Relaxed structures: I4/mmm NbPd3(001) on Fm-3m NaCl(100)

5 cells of NbPd3(001) on 5 of NaCl(100), with [1-20] along [01-3]; the film is strained by +0.8% and +0.8% in the plane and −0.6% along its normal. The learned potential PET-MAD placed the film on the substrate, for up to three pairs of terminations. DFT then relaxed up to 6 Å on each side of the interface, with the rest of the substrate held and the rest of the film rigid, and the same atoms of each slab alone.

The interface (35 Cl, 35 Na, 15 Nb and 45 Pd atoms), relaxed in r2SCAN+rVV10:
130
Lattice="3.9255 7.8509 0 -7.8509 3.9255 0 0 0 43.2" pbc="T T F"
Cl -1.96 1.96 6.971
Cl -5.885 5.886 6.971
Cl -1.96 5.886 6.971
Cl 1.966 5.886 6.971
Cl -1.96 9.811 6.971
Na -7.848 3.925 7.077
Na -3.922 3.925 7.077
Na 0.003 3.924 7.077
Na -3.922 7.85 7.077
Na 0.003 7.85 7.077
Na -1.952 1.968 9.785
Cl -7.848 3.925 9.816
Cl -3.923 3.925 9.816
Cl 0.002 3.925 9.816
Na -5.877 5.893 9.785
Na -1.952 5.893 9.785
Na 1.974 5.893 9.785
Cl -3.923 7.85 9.816
Cl 0.003 7.85 9.816
Na -1.952 9.819 9.785
Na 0 0 12.584
Cl -1.963 1.963 12.584
Na -3.926 3.925 12.584
Na 0 3.925 12.584
Cl -5.888 5.888 12.584
Cl -1.963 5.888 12.584
Cl 1.963 5.888 12.584
Na -3.925 7.851 12.584
Na 0 7.851 12.584
Cl -1.963 9.814 12.584
Cl 0 0 15.359
Na -1.963 1.963 15.359
Cl -3.926 3.925 15.359
Cl 0 3.925 15.359
Na -5.888 5.888 15.359
Na -1.963 5.888 15.359
Na 1.963 5.888 15.359
Cl -3.925 7.851 15.359
Cl 0 7.851 15.359
Na -1.963 9.814 15.359
Na 0 0 18.135
Cl -1.963 1.963 18.135
Na -3.926 3.925 18.135
Na 0 3.925 18.135
Cl -5.888 5.888 18.135
Cl -1.963 5.888 18.135
Cl 1.963 5.888 18.135
Na -3.925 7.851 18.135
Na 0 7.851 18.135
Cl -1.963 9.814 18.135
Na -1.969 1.956 20.902
Cl -7.842 3.927 20.922
Cl -3.921 3.937 20.924
Cl -0.001 3.919 20.919
Na -5.887 5.891 20.937
Na -1.953 5.902 20.916
Na 1.949 5.903 20.911
Cl -3.934 7.858 20.921
Cl -0.004 7.859 20.918
Na -1.954 9.813 20.909
Cl -1.985 1.949 23.686
Na -3.901 3.929 23.674
Na -0.02 3.916 23.665
Cl -1.927 5.906 23.709
Cl 1.935 5.931 23.695
Na -3.933 7.88 23.661
Na -0.002 7.874 23.746
Cl -1.953 9.801 23.703
Na -3.923 11.764 23.675
Cl -5.884 5.889 23.775
Pd -2.303 1.379 26.372
Pd -1.928 4.123 26.444
Pd 1.221 6.447 26.391
Pd -1.561 6.856 26.404
Pd -1.155 9.63 26.384
Pd -3.892 9.999 26.45
Pd 0.438 0.992 26.487
Pd 0.836 3.715 26.511
Pd -4.69 4.525 26.494
Pd -4.296 7.245 26.521
Pd 0.04 8.044 28.229
Pd -0.775 2.555 28.298
Nb -3.508 2.919 28.27
Pd -6.257 3.316 28.298
Pd 2.399 4.924 28.312
Nb -0.352 5.315 28.29
Pd -3.091 5.673 28.31
Nb 2.765 7.66 28.273
Nb -2.689 8.429 28.293
Nb -5.861 6.076 28.386
Pd 0.416 0.976 30.31
Pd -2.329 1.366 30.305
Pd 0.816 3.732 30.31
Pd -1.93 4.116 30.319
Pd -4.678 4.499 30.312
Pd 1.208 6.481 30.307
Pd -1.528 6.869 30.305
Pd -4.277 7.258 30.312
Pd -1.139 9.606 30.304
Pd -3.891 10.008 30.32
Nb -0.753 2.547 32.249
Nb -6.249 3.332 32.249
Nb 2.387 4.903 32.249
Nb -3.108 5.688 32.249
Nb 0.032 8.043 32.249
Pd -3.498 2.939 32.281
Pd -0.357 5.294 32.281
Pd -5.853 6.08 32.281
Pd 2.783 7.65 32.281
Pd -2.713 8.435 32.281
Pd 0.428 0.976 34.268
Pd -2.318 1.369 34.269
Pd 0.822 3.724 34.269
Pd -1.928 4.116 34.268
Pd -4.674 4.509 34.269
Pd 1.213 6.471 34.268
Pd -1.533 6.865 34.269
Pd -4.283 7.256 34.268
Pd -1.143 9.612 34.268
Pd -3.889 10.005 34.269
Pd -0.752 2.549 36.237
Nb -3.495 2.939 36.158
Pd -6.248 3.334 36.237
Pd 2.388 4.904 36.237
Nb -0.354 5.294 36.158
Pd -3.107 5.689 36.237
Nb -5.85 6.079 36.158
Nb 2.786 7.65 36.158
Pd 0.033 8.044 36.237
Nb -2.709 8.435 36.158

The strained slab of I4/mmm NbPd3(001) alone (15 Nb and 45 Pd atoms), relaxed in r2SCAN+rVV10:
60
Lattice="3.9255 7.8509 0 -7.8509 3.9255 0 0 0 23.04" pbc="T T F"
Pd 0.425 0.97 6.636
Pd -2.323 1.363 6.636
Pd 0.818 3.718 6.636
Pd -1.93 4.11 6.636
Pd -4.678 4.503 6.636
Pd 1.21 6.466 6.636
Pd -1.538 6.858 6.636
Pd -4.285 7.251 6.636
Pd -1.145 9.606 6.636
Pd -3.893 9.999 6.636
Pd -0.753 2.54 8.465
Nb -3.5 2.933 8.479
Pd -6.248 3.325 8.465
Pd 2.388 4.895 8.465
Nb -0.36 5.288 8.479
Pd -3.108 5.681 8.465
Nb -5.856 6.073 8.479
Nb 2.781 7.643 8.479
Pd 0.032 8.036 8.465
Nb -2.715 8.429 8.479
Pd 0.425 0.97 10.486
Pd -2.323 1.362 10.486
Pd 0.818 3.718 10.486
Pd -1.93 4.111 10.486
Pd -4.678 4.503 10.486
Pd 1.21 6.466 10.486
Pd -1.538 6.858 10.486
Pd -4.286 7.251 10.486
Pd -1.145 9.606 10.486
Pd -3.893 9.998 10.486
Nb -0.754 2.54 12.423
Nb -6.25 3.325 12.423
Nb 2.386 4.896 12.423
Nb -3.11 5.681 12.423
Nb 0.031 8.036 12.423
Pd -3.499 2.932 12.456
Pd -0.359 5.287 12.456
Pd -5.854 6.072 12.456
Pd 2.782 7.643 12.456
Pd -2.714 8.428 12.456
Pd 0.426 0.969 14.443
Pd -2.32 1.362 14.443
Pd 0.821 3.717 14.443
Pd -1.929 4.109 14.443
Pd -4.675 4.502 14.443
Pd 1.211 6.464 14.443
Pd -1.535 6.858 14.443
Pd -4.284 7.249 14.443
Pd -1.144 9.605 14.443
Pd -3.89 9.998 14.443
Nb -3.496 2.932 16.332
Nb -0.355 5.287 16.332
Nb -5.851 6.072 16.332
Nb 2.785 7.643 16.332
Nb -2.711 8.428 16.332
Pd -0.754 2.542 16.412
Pd -6.249 3.327 16.412
Pd 2.387 4.897 16.412
Pd -3.109 5.682 16.412
Pd 0.032 8.037 16.412

The interface (35 Cl, 35 Na, 15 Nb and 45 Pd atoms), relaxed in r2SCAN+rVV10:
130
Lattice="3.9255 7.8509 0 -7.8509 3.9255 0 0 0 43.2" pbc="T T F"
Cl -1.96 1.96 6.951
Cl -5.885 5.886 6.951
Cl -1.96 5.886 6.951
Cl 1.966 5.886 6.951
Cl -1.96 9.811 6.951
Na -7.848 3.925 7.057
Na -3.922 3.925 7.057
Na 0.003 3.924 7.057
Na -3.922 7.85 7.057
Na 0.003 7.85 7.057
Na -1.952 1.968 9.765
Cl -7.848 3.925 9.796
Cl -3.923 3.925 9.796
Cl 0.002 3.925 9.796
Na -5.877 5.893 9.765
Na -1.952 5.893 9.765
Na 1.974 5.893 9.765
Cl -3.923 7.85 9.796
Cl 0.003 7.85 9.796
Na -1.952 9.819 9.765
Na 0 0 12.563
Cl -1.963 1.963 12.563
Na -3.926 3.925 12.563
Na 0 3.925 12.563
Cl -5.888 5.888 12.563
Cl -1.963 5.888 12.563
Cl 1.963 5.888 12.563
Na -3.925 7.851 12.563
Na 0 7.851 12.563
Cl -1.963 9.814 12.563
Cl 0 0 15.339
Na -1.963 1.963 15.339
Cl -3.926 3.925 15.339
Cl 0 3.925 15.339
Na -5.888 5.888 15.339
Na -1.963 5.888 15.339
Na 1.963 5.888 15.339
Cl -3.925 7.851 15.339
Cl 0 7.851 15.339
Na -1.963 9.814 15.339
Na 0 0 18.114
Cl -1.963 1.963 18.114
Na -3.926 3.925 18.114
Na 0 3.925 18.114
Cl -5.888 5.888 18.114
Cl -1.963 5.888 18.114
Cl 1.963 5.888 18.114
Na -3.925 7.851 18.114
Na 0 7.851 18.114
Cl -1.963 9.814 18.114
Na -1.986 1.988 20.88
Cl -3.948 3.926 20.881
Cl -0.004 3.891 20.88
Na -5.852 5.908 20.884
Na -1.958 5.88 20.945
Na 1.943 5.851 20.883
Cl 0.037 7.833 20.879
Cl -3.907 7.873 20.878
Na -1.929 9.779 20.897
Cl -3.922 11.77 20.964
Na -0.032 0.062 23.661
Cl -2.055 2.168 23.67
Na -0.003 3.792 23.693
Na -4.045 3.917 23.704
Cl 1.775 5.761 23.672
Cl -1.951 5.884 23.742
Cl -5.666 5.968 23.657
Na 0.155 7.816 23.68
Na -3.908 7.966 23.685
Cl -1.834 9.569 23.69
Pd -1.93 5.704 26.311
Nb -2.294 2.879 26.476
Nb 1.058 5.476 26.466
Nb -4.878 6.22 26.479
Nb -1.545 8.836 26.451
Pd 0.4 2.695 26.569
Pd -5.031 3.525 26.582
Pd 1.189 8.145 26.565
Pd -4.23 8.931 26.576
Nb -3.868 11.712 26.783
Pd -0.751 4.282 28.425
Pd -3.453 4.666 28.437
Pd -0.378 6.983 28.412
Pd -3.069 7.363 28.416
Pd -1.152 1.524 28.538
Pd -6.216 5.068 28.548
Pd 2.383 6.592 28.54
Pd -5.842 7.791 28.507
Pd 0.047 9.75 28.508
Pd -2.676 10.125 28.549
Nb -1.911 5.825 30.438
Nb 0.431 2.706 30.506
Pd -2.308 3.105 30.468
Nb -5.032 3.479 30.506
Pd 0.802 5.431 30.467
Pd -4.629 6.224 30.468
Nb 1.202 8.168 30.5
Pd -1.518 8.538 30.468
Nb -4.258 8.942 30.5
Pd -3.879 11.714 30.486
Pd -1.129 1.506 32.439
Pd -0.737 4.254 32.439
Pd -3.484 4.647 32.439
Pd -6.232 5.039 32.439
Pd 2.404 6.609 32.439
Pd -0.343 7.002 32.439
Pd -3.092 7.394 32.439
Pd -5.839 7.787 32.439
Pd 0.049 9.749 32.439
Pd -2.699 10.142 32.439
Pd 0.44 2.684 34.433
Pd -5.056 3.469 34.433
Pd -1.916 5.824 34.433
Pd 1.225 8.18 34.433
Pd -4.271 8.965 34.433
Nb -2.302 3.08 34.458
Nb 0.838 5.435 34.458
Nb -4.658 6.22 34.458
Nb -1.517 8.576 34.458
Nb -3.872 11.716 34.458
Pd -1.128 1.507 36.286
Pd -0.734 4.255 36.285
Pd -3.483 4.647 36.286
Pd -6.23 5.04 36.285
Pd 2.406 6.61 36.285
Pd -0.342 7.002 36.286
Pd -3.09 7.396 36.285
Pd -5.838 7.787 36.286
Pd 0.051 9.751 36.285
Pd -2.698 10.143 36.286

The strained slab of I4/mmm NbPd3(001) alone (15 Nb and 45 Pd atoms), relaxed in r2SCAN+rVV10:
60
Lattice="3.9255 7.8509 0 -7.8509 3.9255 0 0 0 23.04" pbc="T T F"
Pd 0.453 2.667 6.641
Pd -5.043 3.453 6.641
Pd -1.902 5.808 6.641
Pd 1.238 8.163 6.641
Pd -4.258 8.948 6.641
Nb -2.289 3.057 6.696
Nb 0.851 5.412 6.696
Nb -4.645 6.197 6.696
Nb -1.504 8.553 6.696
Nb -3.86 11.693 6.696
Pd -1.114 1.488 8.608
Pd -0.721 4.236 8.608
Pd -3.469 4.628 8.608
Pd -6.217 5.021 8.608
Pd 2.419 6.592 8.608
Pd -0.329 6.984 8.608
Pd -3.077 7.377 8.608
Pd -5.825 7.769 8.608
Pd 0.064 9.732 8.608
Pd -2.684 10.124 8.608
Nb 0.456 2.666 10.625
Pd -2.292 3.058 10.602
Nb -5.04 3.451 10.625
Pd 0.848 5.413 10.602
Nb -1.899 5.806 10.625
Pd -4.647 6.198 10.602
Nb 1.241 8.161 10.625
Pd -1.507 8.554 10.602
Nb -4.254 8.946 10.625
Pd -3.862 11.694 10.602
Pd -1.114 1.488 12.566
Pd -0.722 4.235 12.566
Pd -3.469 4.628 12.566
Pd -6.218 5.02 12.566
Pd 2.418 6.59 12.566
Pd -0.329 6.984 12.566
Pd -3.077 7.375 12.566
Pd -5.824 7.769 12.566
Pd 0.063 9.731 12.566
Pd -2.684 10.124 12.566
Pd 0.454 2.666 14.561
Nb -2.288 3.062 14.585
Pd -5.042 3.451 14.561
Nb 0.853 5.417 14.585
Pd -1.901 5.806 14.561
Nb -4.643 6.202 14.585
Pd 1.239 8.161 14.561
Nb -1.503 8.557 14.585
Pd -4.256 8.946 14.561
Nb -3.858 11.698 14.585
Pd -1.113 1.488 16.413
Pd -0.72 4.237 16.413
Pd -3.468 4.629 16.413
Pd -6.215 5.022 16.413
Pd 2.421 6.592 16.413
Pd -0.328 6.984 16.413
Pd -3.075 7.377 16.413
Pd -5.823 7.769 16.413
Pd 0.065 9.732 16.413
Pd -2.683 10.124 16.413
